Relaxed point defects in SrGeO3 (Pm-3m)

Each is one defect in a periodic cell, named by the atoms that it adds and removes. Nearby atoms may have rearranged, and its site needn't be the most stable one. Unless it was free, the lattice is the bulk crystal's, which may come from another functional.

N in place of one O atom (Ge16NO47Sr16, charge -1), relaxed in r2SCAN:
80
Lattice="7.6058 7.6058 0 7.6058 0 -7.6058 0 7.6058 -7.6058" pbc="T T T"
Ge 9.432 9.518 -13.322
Ge 13.305 13.324 -13.309
O 7.604 5.727 -13.228
O 5.638 7.591 -13.223
O 11.394 9.533 -13.225
O 9.544 11.445 -13.224
Sr 7.604 3.816 -11.407
O 9.59 5.792 -11.406
Sr 7.608 7.637 -11.434
Sr 11.396 7.623 -11.421
O 9.458 9.438 -11.382
O 13.397 9.601 -11.409
Sr 11.401 11.409 -11.414
O 13.223 13.227 -11.407
O 7.606 5.699 -9.599
O 5.727 7.611 -9.593
O 11.411 9.499 -9.602
O 9.527 11.422 -9.591
Ge 5.706 5.713 -9.509
Ge 9.505 5.714 -9.509
Ge 5.7 9.519 -9.51
Ge 9.511 9.516 -9.51
Ge 13.305 9.516 -9.502
Ge 9.505 13.319 -9.509
O 7.606 1.931 -9.421
O 5.689 3.816 -9.425
O 3.803 5.736 -9.421
O 11.408 5.736 -9.421
O 1.876 7.613 -9.425
O 9.488 7.613 -9.416
O 7.605 9.537 -9.415
O 5.68 11.423 -9.412
Sr 7.609 0.02 -7.596
Sr 3.811 3.805 -7.603
Sr 7.604 3.802 -7.593
Sr 11.406 3.811 -7.599
O 9.42 5.633 -7.61
O 5.789 5.807 -7.612
O 13.397 5.798 -7.61
Sr 3.794 7.623 -7.599
Sr 7.608 7.615 -7.608
Sr 11.407 7.62 -7.597
O 5.619 9.431 -7.607
O 13.167 9.434 -7.631
O 2.046 9.6 -7.63
O 9.592 9.604 -7.607
Sr 7.604 11.42 -7.61
O 9.422 13.229 -7.611
N 7.606 1.895 -5.818
O 5.671 3.839 -5.787
O 3.803 5.7 -5.79
O 11.409 5.7 -5.796
O 1.962 7.59 -5.785
O 9.519 7.615 -5.791
O 7.605 9.505 -5.791
O 5.719 11.419 -5.793
Ge 5.78 1.908 -5.714
Ge 1.905 5.718 -5.706
Ge 5.701 5.711 -5.707
Ge 9.511 5.712 -5.704
Ge 5.689 9.518 -5.704
Ge 9.522 9.516 -5.705
O 3.817 1.925 -5.619
O 1.887 3.813 -5.621
O 7.606 5.728 -5.623
O 5.691 7.616 -5.621
Sr 3.811 0.02 -3.81
O 5.755 1.994 -3.776
Sr 3.817 3.805 -3.813
Sr 7.604 3.789 -3.829
O 5.621 5.636 -3.8
O 9.593 5.807 -3.801
Sr 7.606 7.61 -3.804
O 9.42 9.434 -3.803
O 3.801 1.887 -1.997
O 1.923 3.815 -1.996
O 7.606 5.686 -1.996
O 5.729 7.612 -1.994
Ge 1.907 1.912 -1.895
Ge 5.707 5.713 -1.905

N in place of one O atom (Ge16NO47Sr16, charge +1, atomic moments summing to 1.5 μB), loosely relaxed in r2SCAN:
80
Lattice="7.6058 7.6058 0 7.6058 0 -7.6058 0 7.6058 -7.6058" pbc="T T T"
O 5.748 7.616 -13.321
O 9.486 7.608 -13.301
Ge 9.591 9.495 -13.309
O 13.307 11.405 -13.299
O 11.409 13.307 -13.31
Ge 13.319 13.3 -13.31
O 5.705 5.716 -11.41
Sr 7.609 7.551 -11.355
O 5.744 9.498 -11.416
O 9.471 9.512 -11.415
Sr 11.419 11.419 -11.396
O 9.507 13.3 -11.41
Sr 11.399 15.2 -11.396
O 9.508 3.802 -9.497
Ge 5.696 5.704 -9.508
O 7.606 5.703 -9.506
Ge 9.517 5.703 -9.507
O 5.707 7.605 -9.499
O 9.508 7.604 -9.514
O 13.312 7.605 -9.495
Ge 5.709 9.507 -9.5
O 7.607 9.507 -9.492
Ge 9.504 9.506 -9.5
O 11.409 9.506 -9.51
Ge 13.314 9.507 -9.514
O 9.507 11.408 -9.501
O 13.31 11.409 -9.519
O 7.606 13.308 -9.506
Ge 9.517 13.309 -9.508
O 11.409 13.311 -9.511
Sr 7.603 3.856 -7.66
Sr 7.609 15.157 -7.659
O 5.736 1.913 -7.6
O 9.474 1.89 -7.598
O 1.904 5.711 -7.608
O 5.702 5.694 -7.608
O 9.509 5.709 -7.605
Sr 3.814 7.591 -7.619
Sr 7.605 7.611 -7.599
Sr 11.4 7.594 -7.619
O 5.696 9.517 -7.604
O 9.517 9.499 -7.603
Sr 7.607 11.402 -7.599
Sr 11.399 11.422 -7.62
O 5.704 13.301 -7.605
Ge 5.621 1.912 -5.706
N 7.606 1.9 -5.706
O 5.73 3.799 -5.694
O 9.461 3.791 -5.712
Ge 1.902 5.698 -5.704
O 3.803 5.701 -5.702
Ge 5.705 5.71 -5.705
O 7.603 5.717 -5.707
Ge 9.499 5.713 -5.704
O 5.696 7.608 -5.715
O 9.515 7.608 -5.696
O 3.821 9.512 -5.702
Ge 5.722 9.505 -5.705
O 7.606 9.504 -5.707
Ge 9.491 9.507 -5.705
O 11.391 9.505 -5.701
O 9.512 11.406 -5.713
O 7.609 13.3 -5.706
O 1.905 1.909 -3.806
Sr 3.793 3.816 -3.79
Sr 7.603 3.856 -3.75
O 1.9 5.694 -3.801
O 5.707 5.715 -3.802
Sr 3.814 7.591 -3.79
Sr 7.605 7.611 -3.81
O 5.701 9.495 -3.806
Sr 7.607 11.402 -3.81
Ge 1.897 1.9 -1.909
O 3.803 1.899 -1.905
O 5.703 3.803 -1.911
O 3.803 5.704 -1.901
Ge 5.696 5.704 -1.901
O 9.506 7.604 -1.911
O 7.606 9.508 -1.912
Sr 3.813 3.813 -0.013

N in place of one O atom (Ge16NO47Sr16, atomic moments summing to 0.7 μB), loosely relaxed in r2SCAN:
80
Lattice="7.6058 7.6058 0 7.6058 0 -7.6058 0 7.6058 -7.6058" pbc="T T T"
O 13.228 13.228 -15.21
Ge 9.527 9.504 -13.308
Ge 13.317 13.308 -13.311
O 9.479 7.604 -13.212
N 7.606 9.509 -13.202
O 13.296 11.405 -13.221
O 11.409 13.316 -13.23
O 5.783 5.793 -11.41
Sr 7.604 7.601 -11.372
Sr 11.408 7.6 -11.401
O 9.655 9.599 -11.39
Sr 7.609 11.414 -11.37
Sr 11.419 11.415 -11.398
O 9.429 13.22 -11.411
Sr 11.4 15.203 -11.397
O 9.515 7.6 -9.592
O 7.607 9.501 -9.606
O 13.323 11.414 -9.608
O 11.409 13.302 -9.591
Ge 5.7 5.702 -9.505
Ge 9.512 5.703 -9.508
Ge 5.699 9.507 -9.513
Ge 9.515 9.507 -9.512
Ge 13.305 9.508 -9.508
Ge 9.512 13.311 -9.506
O 9.498 3.807 -9.422
O 7.605 5.712 -9.424
O 5.701 7.6 -9.412
O 13.304 7.6 -9.422
O 3.806 9.514 -9.406
O 11.408 9.513 -9.407
O 9.496 11.414 -9.409
O 7.607 13.314 -9.424
O 5.759 1.992 -7.628
Sr 7.6 3.792 -7.626
O 5.623 5.608 -7.604
O 1.983 5.8 -7.606
O 9.59 5.786 -7.606
Sr 3.806 7.602 -7.615
Sr 7.605 7.607 -7.607
Sr 11.408 7.608 -7.619
O 1.847 9.413 -7.627
O 9.414 9.419 -7.607
O 5.798 9.593 -7.608
Sr 7.607 11.405 -7.608
Sr 11.406 11.41 -7.612
O 9.491 3.803 -5.794
O 7.605 5.712 -5.796
O 5.708 7.605 -5.798
O 13.342 7.605 -5.795
O 3.802 9.501 -5.804
O 11.409 9.499 -5.804
O 9.521 11.408 -5.799
O 7.607 13.287 -5.794
Ge 5.686 1.903 -5.703
Ge 1.9 5.705 -5.705
Ge 5.707 5.703 -5.703
Ge 9.501 5.705 -5.706
Ge 5.706 9.504 -5.707
Ge 9.506 9.509 -5.707
O 5.718 3.802 -5.606
O 3.804 5.711 -5.617
O 9.507 7.608 -5.615
O 7.606 9.513 -5.61
O 5.557 1.812 -3.785
O 1.995 1.99 -3.805
Sr 3.804 3.808 -3.798
O 1.815 5.617 -3.805
O 5.79 5.789 -3.804
Sr 7.605 7.607 -3.806
O 5.612 9.417 -3.805
Sr 7.607 11.405 -3.805
O 5.713 3.808 -1.985
O 3.803 5.697 -1.987
O 9.512 7.6 -2.003
O 7.607 9.5 -1.999
Ge 1.909 1.899 -1.901
Ge 5.7 5.705 -1.901
Sr 3.803 3.8 -0.01
Sr 7.613 7.615 -0.02

V in place of one Ge atom (Ge15O48Sr16V, charge +1), loosely relaxed in r2SCAN:
80
Lattice="7.6058 7.6058 0 7.6058 0 -7.6058 0 7.6058 -7.6058" pbc="T T T"
O 9.508 9.5 -15.2
O 5.713 7.607 -13.313
O 9.497 7.615 -13.31
O 7.62 9.497 -13.311
V 9.507 9.508 -13.31
O 11.399 9.509 -13.312
O 9.517 11.39 -13.311
O 13.301 11.404 -13.309
Ge 13.31 13.308 -13.311
Sr 3.805 7.605 -11.409
Sr 7.587 7.585 -11.392
O 5.716 9.504 -11.413
O 9.505 9.506 -11.422
O 13.3 9.504 -11.412
Sr 11.426 11.423 -11.394
O 9.507 13.296 -11.414
O 13.308 13.309 -11.41
O 7.61 1.898 -9.496
O 9.506 3.797 -9.496
Ge 5.704 5.703 -9.508
O 7.606 5.702 -9.508
Ge 9.506 5.702 -9.508
O 1.902 7.608 -9.504
O 5.701 7.605 -9.506
O 9.509 7.608 -9.517
O 13.307 7.605 -9.507
O 3.799 9.505 -9.5
Ge 5.704 9.506 -9.508
O 7.61 9.505 -9.516
Ge 9.507 9.505 -9.481
O 11.404 9.506 -9.518
Ge 13.31 9.505 -9.507
O 9.507 11.403 -9.515
O 13.31 11.405 -9.508
Ge 9.506 13.308 -9.507
O 11.407 13.308 -9.507
O 5.714 1.899 -7.602
Sr 7.587 3.821 -7.626
O 1.901 5.712 -7.603
O 5.703 5.702 -7.605
O 9.508 5.695 -7.602
Sr 3.817 7.586 -7.625
Sr 7.602 7.602 -7.611
Sr 11.411 7.605 -7.606
O 5.694 9.505 -7.602
O 9.507 9.502 -7.599
Sr 7.603 11.408 -7.607
Sr 11.408 11.406 -7.606
Ge 5.678 1.9 -5.704
O 5.714 3.796 -5.705
O 0.003 5.707 -5.705
Ge 1.902 5.678 -5.705
O 3.799 5.716 -5.706
Ge 5.704 5.702 -5.705
O 7.611 5.687 -5.704
Ge 9.506 5.728 -5.705
O 11.403 5.698 -5.706
O 5.697 7.608 -5.706
O 9.501 7.61 -5.703
Ge 5.729 9.505 -5.704
O 7.612 9.506 -5.706
Ge 9.508 9.507 -5.704
O 11.402 9.503 -5.704
O 9.51 11.401 -5.707
Sr 3.803 3.799 -3.803
Sr 7.586 3.819 -3.783
O 1.901 5.709 -3.807
O 5.703 5.703 -3.806
Sr 3.819 7.585 -3.787
Sr 7.602 7.604 -3.799
O 9.504 9.507 -3.81
Sr 7.604 11.408 -3.803
Ge 1.901 1.9 -1.928
O 5.703 3.8 -1.903
O 3.8 5.701 -1.902
Ge 5.703 5.702 -1.902
O 7.606 5.703 -1.903
Sr 3.819 3.816 -0.016
O 5.703 5.701 0
Sr 7.59 7.585 -0.017

V in place of one Ge atom (Ge15O48Sr16V, atomic moments summing to 0.9 μB), loosely relaxed in r2SCAN:
80
Lattice="7.6058 7.6058 0 7.6058 0 -7.6058 0 7.6058 -7.6058" pbc="T T T"
Sr 11.421 11.422 -15.207
Sr 15.196 15.196 -15.207
V 9.507 9.505 -13.311
Ge 13.31 13.31 -13.311
Sr 7.603 3.805 -11.403
O 5.702 5.707 -11.405
Sr 3.805 7.602 -11.404
Sr 7.59 7.591 -11.416
O 9.502 9.514 -11.421
Sr 11.421 11.423 -11.416
O 7.609 1.897 -9.48
O 9.502 3.799 -9.478
Ge 5.704 5.703 -9.507
O 7.605 5.708 -9.509
Ge 9.506 5.705 -9.508
O 1.904 7.61 -9.49
O 5.7 7.605 -9.503
O 9.51 7.611 -9.54
O 13.304 7.606 -9.507
O 3.798 9.511 -9.488
Ge 5.703 9.507 -9.509
O 7.609 9.503 -9.531
Ge 9.506 9.508 -9.501
O 11.403 9.512 -9.536
Ge 13.309 9.507 -9.508
O 9.503 11.405 -9.528
O 13.313 11.407 -9.511
Ge 9.506 13.31 -9.508
O 11.407 13.306 -9.505
Sr 7.594 3.814 -7.599
O 5.705 5.7 -7.609
O 9.507 5.728 -7.613
Sr 3.814 7.593 -7.603
Sr 7.601 7.603 -7.612
Sr 11.412 7.602 -7.612
O 1.905 9.501 -7.597
O 5.718 9.512 -7.614
O 9.509 9.5 -7.609
O 13.29 9.509 -7.613
Sr 7.603 11.411 -7.613
Sr 11.41 11.411 -7.613
O 9.504 13.298 -7.613
Ge 5.687 1.901 -5.705
O 7.548 1.903 -5.706
O 5.688 3.809 -5.702
O 9.514 3.86 -5.708
Ge 1.9 5.687 -5.706
O 3.804 5.707 -5.707
Ge 5.702 5.706 -5.706
O 7.599 5.71 -5.704
Ge 9.507 5.721 -5.705
O 11.415 5.717 -5.707
O 1.884 7.553 -5.703
O 5.708 7.604 -5.709
O 9.503 7.611 -5.699
O 13.308 7.599 -5.709
O 3.855 9.517 -5.706
Ge 5.72 9.508 -5.706
O 7.611 9.507 -5.708
Ge 9.507 9.506 -5.705
O 11.402 9.499 -5.702
O 5.714 11.414 -5.702
O 9.514 11.4 -5.711
O 7.6 13.292 -5.704
O 1.896 1.907 -3.802
O 5.689 1.896 -3.798
Sr 3.804 3.805 -3.799
Sr 7.593 3.815 -3.809
O 1.9 5.683 -3.799
O 5.701 5.708 -3.802
O 9.509 5.717 -3.797
Sr 3.814 7.593 -3.809
Sr 7.602 7.603 -3.798
O 5.721 9.505 -3.798
Ge 1.901 1.902 -1.909
O 5.707 3.802 -1.908
O 3.801 5.701 -1.904
Ge 5.703 5.703 -1.904
O 7.604 5.708 -1.905
O 5.705 5.7 -0.006

W in place of one Ge atom (Ge15O48Sr16W, charge +2), loosely relaxed in r2SCAN:
80
Lattice="7.6058 7.6058 0 7.6058 0 -7.6058 0 7.6058 -7.6058" pbc="T T T"
O 5.718 7.609 -13.312
O 9.496 7.597 -13.31
W 9.513 9.511 -13.308
O 13.299 11.401 -13.309
Ge 13.309 13.308 -13.311
O 9.507 5.714 -11.416
Sr 3.805 7.605 -11.409
Sr 7.553 7.551 -11.354
O 5.72 9.504 -11.416
O 9.502 9.504 -11.401
O 13.299 9.505 -11.415
Sr 11.453 11.452 -11.368
O 9.508 13.295 -11.416
O 13.307 13.307 -11.409
O 7.611 1.898 -9.493
O 9.506 3.794 -9.492
Ge 5.704 5.703 -9.508
O 7.605 5.702 -9.507
Ge 9.505 5.702 -9.508
O 1.902 7.609 -9.499
O 5.702 7.604 -9.506
O 9.509 7.61 -9.52
O 3.797 9.506 -9.497
Ge 5.704 9.505 -9.508
O 7.611 9.505 -9.518
O 11.402 9.507 -9.52
Ge 13.309 9.504 -9.508
O 9.508 11.401 -9.516
O 13.309 11.406 -9.508
Ge 9.505 13.308 -9.508
O 11.408 13.306 -9.508
Ge 9.506 9.505 -9.449
Sr 7.556 3.855 -7.658
Sr 3.854 7.555 -7.658
O 5.717 1.9 -7.6
O 1.901 5.719 -7.6
O 5.702 5.702 -7.606
O 9.509 5.694 -7.601
Sr 7.603 7.601 -7.611
Sr 11.413 7.604 -7.606
O 5.692 9.506 -7.601
O 9.508 9.502 -7.59
Sr 7.604 11.409 -7.607
Sr 11.408 11.406 -7.606
Ge 5.645 1.899 -5.705
O 7.6 1.892 -5.708
O 5.718 3.793 -5.705
O 9.511 3.809 -5.708
Ge 1.902 5.644 -5.705
O 0.005 5.712 -5.706
O 3.796 5.72 -5.706
Ge 5.704 5.702 -5.705
O 7.612 5.686 -5.704
O 11.402 5.698 -5.705
Ge 9.506 5.76 -5.705
O 5.694 7.61 -5.706
O 9.501 7.619 -5.703
O 3.814 9.503 -5.706
Ge 5.762 9.505 -5.705
O 7.621 9.505 -5.705
Ge 9.508 9.507 -5.703
O 11.394 9.504 -5.704
O 9.51 11.393 -5.708
Sr 0 3.803 -3.803
Sr 3.801 3.799 -3.803
Sr 7.558 3.851 -3.752
O 5.702 5.701 -3.804
Sr 3.853 7.556 -3.753
Sr 7.603 7.602 -3.799
O 9.504 9.507 -3.817
Ge 1.901 1.9 -1.96
O 5.703 3.8 -1.903
O 3.801 5.7 -1.902
Ge 5.704 5.702 -1.902
O 7.605 5.702 -1.903
O 5.701 7.603 -1.903
Sr 7.551 7.549 -0.055
O 1.9 1.892 -0.007
Sr 3.85 3.847 -0.044
O 5.702 5.7 -0.001

Pt in place of one Ge atom (Ge15O48PtSr16), loosely relaxed in r2SCAN:
80
Lattice="7.6058 7.6058 0 7.6058 0 -7.6058 0 7.6058 -7.6058" pbc="T T T"
Sr 15.188 15.195 -15.201
Pt 9.51 9.512 -13.3
Ge 13.316 13.315 -13.305
O 13.363 11.419 -13.239
O 11.421 13.291 -13.25
O 9.546 7.536 -13.105
O 7.536 9.444 -13.12
Sr 7.607 3.807 -11.399
O 5.763 5.772 -11.398
Sr 3.813 7.603 -11.397
Sr 7.598 7.588 -11.389
Sr 11.42 7.609 -11.392
O 13.202 9.45 -11.405
Sr 7.615 11.409 -11.401
Sr 11.448 11.44 -11.407
O 9.458 13.191 -11.407
O 9.677 9.701 -11.327
O 9.51 7.613 -9.628
O 7.611 9.514 -9.616
O 13.312 11.417 -9.566
O 11.414 13.318 -9.557
Ge 5.708 5.71 -9.498
Ge 9.513 5.712 -9.502
Ge 5.712 9.514 -9.502
Ge 9.514 9.515 -9.468
Ge 13.317 9.514 -9.502
Ge 9.513 13.316 -9.502
O 9.518 3.809 -9.374
O 7.608 5.705 -9.441
O 5.709 7.608 -9.432
O 13.32 7.61 -9.438
O 3.812 9.514 -9.386
O 11.423 9.507 -9.372
O 9.512 11.423 -9.358
O 7.611 13.314 -9.447
O 5.823 1.968 -7.599
Sr 3.818 3.823 -7.603
Sr 7.602 3.812 -7.611
Sr 11.432 3.835 -7.611
O 5.653 5.645 -7.601
O 1.96 5.834 -7.598
O 9.572 5.855 -7.609
Sr 3.805 7.614 -7.602
Sr 7.596 7.603 -7.604
Sr 11.418 7.611 -7.602
O 9.403 9.392 -7.591
O 5.844 9.577 -7.609
Sr 7.603 11.424 -7.606
O 5.658 13.255 -7.605
O 9.479 3.885 -5.897
O 3.883 9.58 -5.881
O 7.606 5.753 -5.757
O 5.676 7.61 -5.765
O 13.269 7.607 -5.761
O 11.404 9.55 -5.813
O 9.479 11.408 -5.822
O 7.606 13.341 -5.752
Ge 5.676 1.909 -5.697
Ge 1.909 5.676 -5.697
Ge 5.71 5.71 -5.699
Ge 9.512 5.746 -5.701
Ge 5.744 9.512 -5.701
Ge 9.512 9.514 -5.698
O 5.745 3.81 -5.631
O 3.815 5.668 -5.64
O 9.546 7.619 -5.574
O 7.621 9.476 -5.584
O 5.575 1.843 -3.789
O 2.019 2.032 -3.804
Sr 3.826 3.821 -3.796
O 1.847 5.565 -3.789
O 5.769 5.777 -3.797
Sr 7.606 7.6 -3.791
O 5.71 3.813 -1.966
O 3.812 5.716 -1.958
O 9.514 7.605 -2.037
O 7.605 9.521 -2.024
Ge 1.908 1.907 -1.928
Ge 5.711 5.71 -1.899
O 1.747 1.724 -0.068

Pt in place of one Ge atom (Ge15O48PtSr16, charge +2, atomic moments summing to 1.8 μB), loosely relaxed in r2SCAN:
80
Lattice="7.6058 7.6058 0 7.6058 0 -7.6058 0 7.6058 -7.6058" pbc="T T T"
O 5.792 7.608 -13.354
Pt 9.509 9.506 -13.312
O 13.232 11.408 -13.267
Ge 13.314 13.311 -13.311
O 9.385 7.579 -13.183
O 7.563 9.621 -13.093
Sr 7.595 3.817 -11.393
O 5.761 5.747 -11.409
Sr 3.807 7.599 -11.403
Sr 7.567 7.584 -11.377
O 13.178 9.458 -11.421
O 9.726 9.601 -11.371
Sr 11.452 11.453 -11.385
O 9.455 13.214 -11.421
O 9.538 7.615 -9.607
O 7.62 9.491 -9.636
O 13.34 11.408 -9.558
O 11.41 13.293 -9.563
Ge 5.708 5.702 -9.507
Ge 9.511 5.704 -9.509
O 5.692 7.605 -9.46
O 13.287 7.606 -9.46
Ge 5.708 9.507 -9.508
Ge 13.314 9.507 -9.508
O 7.61 13.327 -9.453
Ge 9.511 13.31 -9.509
O 9.483 3.793 -9.41
O 7.612 5.729 -9.449
O 3.796 9.522 -9.382
Ge 9.51 9.507 -9.442
O 11.414 9.53 -9.365
O 9.492 11.406 -9.425
Sr 3.836 7.565 -7.654
O 9.297 1.809 -7.647
O 5.842 1.95 -7.595
Sr 3.831 3.811 -7.618
Sr 7.584 3.82 -7.634
O 5.652 5.652 -7.604
O 13.262 5.665 -7.608
O 1.959 5.798 -7.596
O 9.572 5.795 -7.604
Sr 7.597 7.589 -7.618
Sr 11.427 7.591 -7.622
O 9.382 9.419 -7.592
O 5.839 9.561 -7.607
Sr 7.606 11.413 -7.615
O 3.853 9.394 -5.923
O 9.638 3.828 -5.834
O 7.624 5.614 -5.767
O 5.795 7.606 -5.76
O 11.4 9.427 -5.832
O 9.597 11.388 -5.802
O 7.616 13.231 -5.764
Ge 5.645 1.897 -5.709
Ge 1.907 5.629 -5.707
Ge 5.708 5.705 -5.706
Ge 9.51 5.78 -5.703
Ge 5.772 9.512 -5.702
Ge 9.511 9.507 -5.705
O 5.624 3.804 -5.649
O 3.792 5.796 -5.644
O 11.406 5.784 -5.647
O 9.425 7.626 -5.611
O 7.622 9.588 -5.577
O 5.576 1.846 -3.804
O 2.034 1.991 -3.82
Sr 3.82 3.822 -3.791
Sr 7.58 3.843 -3.757
O 1.843 5.612 -3.807
O 5.765 5.758 -3.807
Sr 3.829 7.586 -3.779
Sr 7.589 7.597 -3.795
Ge 1.905 1.901 -1.97
O 5.723 3.803 -1.952
O 3.804 5.679 -1.961
O 9.528 7.607 -1.986
O 7.608 9.484 -2.047
Ge 5.707 5.706 -1.905
Sr 3.851 3.825 -0.035
Sr 7.571 7.564 -0.024

Pt in place of one Ge atom (Ge15O48PtSr16, charge +1, atomic moments summing to 0.9 μB), loosely relaxed in r2SCAN:
80
Lattice="7.6058 7.6058 0 7.6058 0 -7.6058 0 7.6058 -7.6058" pbc="T T T"
Pt 9.51 9.513 -13.298
O 11.412 13.281 -13.252
Ge 13.316 13.317 -13.305
O 13.341 11.413 -13.245
O 9.552 7.573 -13.109
O 7.57 9.471 -13.117
Sr 7.61 3.81 -11.396
O 5.76 5.767 -11.403
Sr 3.816 7.608 -11.393
Sr 7.588 7.582 -11.371
Sr 11.432 7.596 -11.367
O 13.194 9.459 -11.412
Sr 7.603 11.421 -11.377
Sr 11.452 11.448 -11.383
O 9.462 13.185 -11.414
O 9.665 9.708 -11.329
O 9.512 7.612 -9.614
O 7.609 9.513 -9.599
O 13.319 11.418 -9.558
O 11.415 13.319 -9.553
Ge 5.709 5.71 -9.498
Ge 9.513 5.711 -9.502
Ge 5.711 9.514 -9.502
Ge 9.515 9.514 -9.46
Ge 13.316 9.514 -9.502
O 7.611 13.314 -9.451
Ge 9.513 13.316 -9.502
O 9.514 3.81 -9.387
O 7.611 5.71 -9.447
O 5.713 7.608 -9.443
O 13.314 7.609 -9.447
O 3.813 9.514 -9.402
O 11.425 9.511 -9.376
O 9.511 11.425 -9.358
O 5.832 1.962 -7.592
Sr 3.82 3.822 -7.608
Sr 7.591 3.826 -7.635
O 5.658 5.651 -7.595
O 1.957 5.841 -7.589
O 9.572 5.828 -7.598
Sr 3.819 7.601 -7.628
Sr 7.596 7.604 -7.607
Sr 11.418 7.609 -7.608
O 9.409 9.396 -7.589
O 5.819 9.574 -7.6
Sr 7.601 11.419 -7.609
O 5.662 13.261 -7.599
O 9.475 3.847 -5.895
O 3.848 9.556 -5.886
O 7.616 5.737 -5.756
O 5.671 7.62 -5.759
O 13.289 7.614 -5.756
O 11.401 9.545 -5.81
O 9.484 11.403 -5.819
Ge 5.658 1.907 -5.701
O 0.009 5.745 -5.749
Ge 1.905 5.654 -5.701
Ge 5.711 5.71 -5.699
Ge 9.516 5.766 -5.696
Ge 5.761 9.515 -5.697
Ge 9.512 9.513 -5.698
O 5.748 3.802 -5.636
O 3.806 5.684 -5.641
O 9.543 7.624 -5.579
O 7.623 9.482 -5.589
O 5.599 1.846 -3.798
O 2.012 2.026 -3.806
Sr 3.823 3.817 -3.79
O 1.849 5.592 -3.799
O 5.765 5.77 -3.802
Sr 7.603 7.601 -3.789
O 5.708 3.813 -1.956
O 3.81 5.71 -1.952
O 9.514 7.602 -2.037
O 7.603 9.516 -2.019
Ge 1.908 1.908 -1.936
Ge 5.711 5.71 -1.898
O 1.758 1.715 -0.065
Sr 3.837 3.843 -0.027
Sr 7.573 7.579 -0.011

Fe in place of one Ge atom (FeGe15O48Sr16, charge -2, atomic moments summing to 3.9 μB), loosely relaxed in r2SCAN:
80
Lattice="7.6058 7.6058 0 7.6058 0 -7.6058 0 7.6058 -7.6058" pbc="T T T"
Sr 7.623 7.618 -15.2
Sr 11.392 11.391 -15.194
Fe 9.507 9.505 -13.31
O 13.319 11.416 -13.304
Ge 13.31 13.307 -13.31
O 5.7 5.711 -11.408
Sr 3.806 7.602 -11.404
Sr 7.622 7.62 -11.423
Sr 11.393 7.62 -11.424
O 5.693 9.496 -11.402
Sr 7.618 11.39 -11.427
Sr 11.395 11.39 -11.426
Sr 15.205 11.408 -11.407
O 9.512 13.315 -11.402
O 9.505 9.514 -11.339
O 5.71 3.803 -9.514
O 9.502 3.809 -9.512
Ge 5.704 5.703 -9.508
O 7.603 5.707 -9.513
Ge 9.507 5.703 -9.507
O 5.697 7.602 -9.499
O 9.513 7.596 -9.506
O 13.304 7.602 -9.5
Ge 5.704 9.505 -9.508
O 7.597 9.5 -9.494
Ge 9.507 9.505 -9.502
O 11.416 9.512 -9.499
Ge 13.309 9.505 -9.508
O 9.502 11.415 -9.491
Ge 9.507 13.309 -9.507
O 11.41 13.301 -9.504
Sr 3.807 3.805 -7.606
Sr 7.621 3.785 -7.588
O 5.708 5.696 -7.61
O 9.503 5.723 -7.613
Sr 3.784 7.619 -7.591
Sr 7.604 7.599 -7.61
Sr 11.409 7.6 -7.612
O 5.718 9.513 -7.614
O 9.509 9.498 -7.608
O 13.29 9.51 -7.613
Sr 7.602 11.41 -7.608
O 5.707 13.301 -7.607
O 9.502 13.299 -7.614
Ge 5.697 1.899 -5.704
O 7.534 1.901 -5.711
O 5.689 3.806 -5.698
O 9.508 3.872 -5.709
Ge 1.901 5.695 -5.705
O 3.808 5.693 -5.708
Ge 5.704 5.701 -5.705
O 7.6 5.714 -5.7
Ge 9.507 5.709 -5.705
O 11.418 5.719 -5.709
O 1.899 7.532 -5.699
O 5.719 7.598 -5.713
O 9.504 7.604 -5.697
O 13.3 7.594 -5.713
O 3.873 9.501 -5.706
Ge 5.71 9.507 -5.704
O 7.605 9.506 -5.706
Ge 9.507 9.505 -5.705
O 11.408 9.501 -5.702
O 9.509 11.406 -5.712
O 7.596 13.293 -5.7
O 1.898 1.907 -3.801
Sr 3.809 3.803 -3.804
O 1.904 5.678 -3.797
O 5.699 5.711 -3.799
Sr 7.6 7.6 -3.799
O 5.719 9.497 -3.797
Ge 1.901 1.899 -1.908
O 3.811 1.906 -1.915
O 5.709 3.803 -1.909
O 3.805 5.695 -1.898
Ge 5.704 5.703 -1.901
O 7.603 5.705 -1.907
O 9.512 7.595 -1.921
O 7.597 9.501 -1.91
O 1.903 1.893 -0.072
